Relaxed point defects in MgC2SiBe (P3m1)

Each is one defect in a periodic cell, named by the atoms that it adds and removes. Nearby atoms may have rearranged, and its site needn't be the most stable one. Unless it was free, the lattice is the bulk crystal's, which may come from another functional.

One interstitial H atom (Be16C32HMg16Si16, charge +1), relaxed in r2SCAN:
81
Lattice="1.5662 8.1383 -5.5785 1.5662 8.1383 5.5785 7.8311 -2.7128 -5.5785" pbc="T T T"
Be 7.788 6.307 -9.435
Si 7.831 4.521 -7.854
Si 6.264 7.238 -7.853
Si 9.398 7.233 -7.806
C 7.833 0.899 -7.226
C 6.266 3.619 -7.232
C 4.699 6.331 -7.23
C 7.835 6.331 -7.241
C 9.395 9.035 -7.241
Mg 10.915 13.431 -5.602
Mg 4.698 2.72 -5.513
Mg 7.825 2.734 -5.539
Mg 3.142 5.411 -5.524
Mg 6.262 5.427 -5.524
Mg 9.382 5.416 -5.511
Mg 4.696 8.139 -5.544
Mg 7.824 8.137 -5.515
Mg 6.28 10.849 -5.524
Mg 9.383 10.834 -5.524
H 2.269 9.547 -4.7
C 7.724 -0.842 -4.124
C 6.262 1.817 -4.134
C 4.698 4.523 -4.127
C 7.827 4.522 -4.135
C 3.131 7.231 -4.123
C 6.262 7.236 -4.13
C 9.399 7.233 -4.132
C 7.834 9.946 -4.128
C 4.704 9.951 -4.12
C 6.266 12.66 -4.127
C 9.4 12.659 -4.138
Be 7.827 0.951 -3.854
Be 4.695 0.905 -3.825
Be 3.13 3.616 -3.821
Be 6.259 3.618 -3.833
Be 1.561 6.324 -3.826
Be 4.702 6.324 -3.834
Be 7.828 6.329 -3.826
Be 6.271 9.038 -3.831
Be 9.395 9.037 -3.827
Be 4.705 11.761 -3.815
Be 7.827 11.755 -3.827
Be 3.304 8.943 -3.683
Si 3.129 1.8 -2.275
Si 6.257 1.808 -2.276
Si 1.562 4.523 -2.28
Si 4.697 4.514 -2.271
Si 7.82 4.516 -2.283
Si 3.126 7.192 -2.255
Si 6.261 7.231 -2.273
Si 9.397 7.228 -2.269
Si 7.837 9.949 -2.272
Si 4.732 9.972 -2.252
Si 3.134 12.658 -2.273
Si 6.271 12.666 -2.269
C 4.695 0.902 -1.652
C 3.126 3.612 -1.652
C 3.141 9.034 -1.708
C 1.558 0.902 -1.627
C 6.261 3.61 -1.647
C 1.557 6.324 -1.645
C 4.696 6.319 -1.641
C 7.827 6.323 -1.65
C 6.27 9.043 -1.643
C 4.7 11.763 -1.642
Mg 1.661 2.821 -0.02
Mg 6.243 5.418 0.042
Mg 7.784 8.167 0.021
Mg 3.144 5.439 0.066
Mg 4.703 8.133 0.059
Mg 3.136 10.867 0.069
C 1.571 4.522 1.443
C 3.131 7.239 1.447
C 6.26 7.234 1.446
C 4.694 9.946 1.447
C 3.132 12.664 1.447
Be 3.127 9.043 1.734
Be 1.561 6.332 1.752
Be 4.697 6.33 1.755
Si 3.135 7.235 3.303
C 1.561 6.324 3.92

One interstitial H atom (Be36C72HMg36Si36, charge -1), loosely relaxed in r2SCAN:
181
Lattice="-3.1324 -10.851 -5.5785 3.1324 -10.851 5.5785 -7.8311 2.7128 11.1571" pbc="T T T"
Mg -3.133 -10.851 -5.543
H -3.132 -10.851 -2.754
Si -1.661 -11.701 -2.283
Si -3.132 -9.156 -2.284
Si -1.567 -6.335 -2.273
C -1.562 -15.393 -1.654
C -3.127 -7.254 -1.67
C -1.563 -4.521 -1.654
C -3.131 -12.732 -1.574
C -4.758 -9.917 -1.573
C -1.504 -9.915 -1.573
Mg -4.689 -13.554 0.031
Mg -1.573 -13.558 0.035
Mg -0.011 -10.85 0.034
Mg -6.251 -10.847 0.031
Mg -4.692 -8.15 0.031
Mg -1.568 -8.15 0.032
Mg -3.13 -5.432 0.045
Mg 0 -5.427 0.049
Mg -1.561 -18.975 0.052
Mg -3.13 -16.279 0.053
Mg -0.001 -16.28 0.058
Mg -3.13 -10.853 0.082
Mg -1.579 -2.719 0.051
C 0.001 -19.877 1.422
C -1.568 -17.177 1.449
C 0 -14.468 1.446
C -4.697 -6.331 1.445
C -1.566 -6.334 1.443
C -3.132 -3.62 1.447
C -1.58 -0.91 1.422
C -3.132 -14.468 1.453
C -4.697 -11.753 1.452
C -1.566 -11.755 1.453
C -6.264 -9.039 1.45
C -3.131 -9.043 1.452
C 0.002 -9.042 1.45
C 0 -3.622 1.452
Be -1.568 -15.373 1.747
Be -3.132 -12.664 1.75
Be -0.002 -12.661 1.741
Be -4.7 -9.945 1.748
Be -1.561 -9.947 1.749
Be -6.26 -7.237 1.74
Be -3.131 -7.24 1.738
Be -0.001 -7.24 1.74
Be -4.693 -4.524 1.747
Be -1.568 -4.527 1.747
Be 0 -1.823 1.71
Be 0.002 -18.097 1.77
Si -1.558 -17.189 3.307
Si -3.131 -14.47 3.308
Si -0.001 -14.472 3.304
Si -4.698 -11.753 3.308
Si -1.567 -11.759 3.308
Si 1.565 -11.758 3.299
Si -6.266 -9.043 3.305
Si -3.131 -9.047 3.307
Si 0.004 -9.045 3.305
Si -4.698 -6.334 3.303
Si -1.569 -6.343 3.301
Si 1.57 -6.339 3.301
Si -3.127 -3.612 3.305
Si -0.001 -3.632 3.319
Si -1.47 -0.851 3.294
C -3.141 -18.074 3.925
C -4.703 -15.367 3.931
C -1.565 -15.377 3.932
C -6.263 -12.659 3.929
C -3.134 -12.663 3.935
C 0 -12.665 3.926
C -1.563 -9.952 3.932
C 1.57 -9.953 3.922
C -7.831 -9.949 3.927
C -4.699 -9.947 3.933
C -6.265 -7.236 3.929
C -3.135 -7.242 3.929
C 0.002 -7.24 3.929
C -4.697 -4.527 3.925
C -1.571 -4.543 3.923
C -3.119 -1.803 3.908
Mg -4.697 -18.987 5.628
Mg -6.262 -16.274 5.627
Mg -3.128 -16.278 5.628
Mg -7.83 -13.562 5.629
Mg -4.696 -13.56 5.634
Mg -1.561 -13.564 5.64
Mg -9.384 -10.854 5.631
Mg -0.01 -10.862 5.63
Mg -6.269 -10.846 5.64
Mg -3.133 -10.85 5.635
Mg -7.82 -8.147 5.632
Mg -4.698 -8.136 5.633
Mg -1.563 -8.139 5.632
Mg -6.262 -5.425 5.631
Mg -3.128 -5.423 5.623
Mg -4.69 -2.707 5.618
C -4.695 -17.179 7.023
C -6.263 -14.467 7.025
C -3.131 -14.466 7.029
C -7.832 -11.758 7.027
C -4.7 -11.751 7.029
C -1.57 -11.751 7.028
C -9.383 -9.048 7.002
C -6.262 -9.037 7.027
C -3.134 -9.036 7.024
C -0.004 -9.038 7.031
C -7.825 -6.324 7.031
C -4.694 -6.323 7.022
C -1.567 -6.324 7.023
C -6.258 -3.61 7.02
C -3.13 -3.611 7.02
C -4.694 -0.9 7.019
Be -4.696 -15.373 7.323
Be -6.268 -12.659 7.329
Be -3.131 -12.656 7.331
Be 0.012 -12.653 7.347
Be -7.842 -9.94 7.35
Be -4.701 -9.942 7.33
Be -1.568 -9.945 7.331
Be 1.555 -9.939 7.285
Be -9.384 -7.227 7.287
Be -6.26 -7.232 7.33
Be -3.13 -7.23 7.323
Be 0.001 -7.23 7.33
Be -7.826 -4.517 7.328
Be -4.694 -4.516 7.319
Be -1.565 -4.515 7.318
Be -6.26 -1.805 7.317
Be -3.128 -1.805 7.315
Be -4.693 0.904 7.317
Si -4.698 -17.184 8.881
Si -6.263 -14.471 8.882
Si -3.129 -14.469 8.886
Si -7.837 -11.751 8.886
Si -4.702 -11.755 8.886
Si -1.558 -11.756 8.886
Si -6.275 -9.042 8.886
Si -3.139 -9.041 8.882
Si -0.007 -9.036 8.897
Si -7.82 -6.324 8.898
Si -4.689 -6.328 8.88
Si -1.566 -6.32 8.88
Si -6.258 -3.606 8.878
Si -3.132 -3.612 8.879
Si -7.829 -0.903 8.879
Si -4.693 -0.902 8.877
Si -6.263 1.806 8.876
C -6.263 -18.09 9.498
C -7.827 -15.381 9.501
C -4.696 -15.377 9.503
C -6.266 -12.665 9.505
C -3.134 -12.661 9.504
C -7.844 -9.943 9.489
C -4.703 -9.948 9.505
C -1.58 -9.943 9.503
C -6.247 -7.23 9.503
C -3.126 -7.233 9.504
C -7.815 -4.51 9.501
C -4.695 -4.52 9.503
C -6.259 -1.802 9.502
Mg -6.266 -16.262 11.209
Mg -4.697 -13.561 11.207
Mg -6.272 -10.849 11.201
Mg -3.129 -10.847 11.2
Mg -4.702 -8.136 11.201
Mg -6.263 -5.425 11.207
C -6.259 -14.464 12.604
C -4.696 -11.752 12.599
C -6.266 -9.042 12.598
C -3.13 -9.041 12.597
C -4.697 -6.33 12.598
C -6.265 -3.62 12.6
Be -6.262 -12.66 12.903
Be -4.698 -9.947 12.896
Be -6.267 -7.237 12.897
Be -3.13 -7.235 12.899
Be -4.697 -4.524 12.901
Be -6.264 -1.812 12.906
Si -4.698 -6.334 14.456
C -4.697 -9.948 15.076
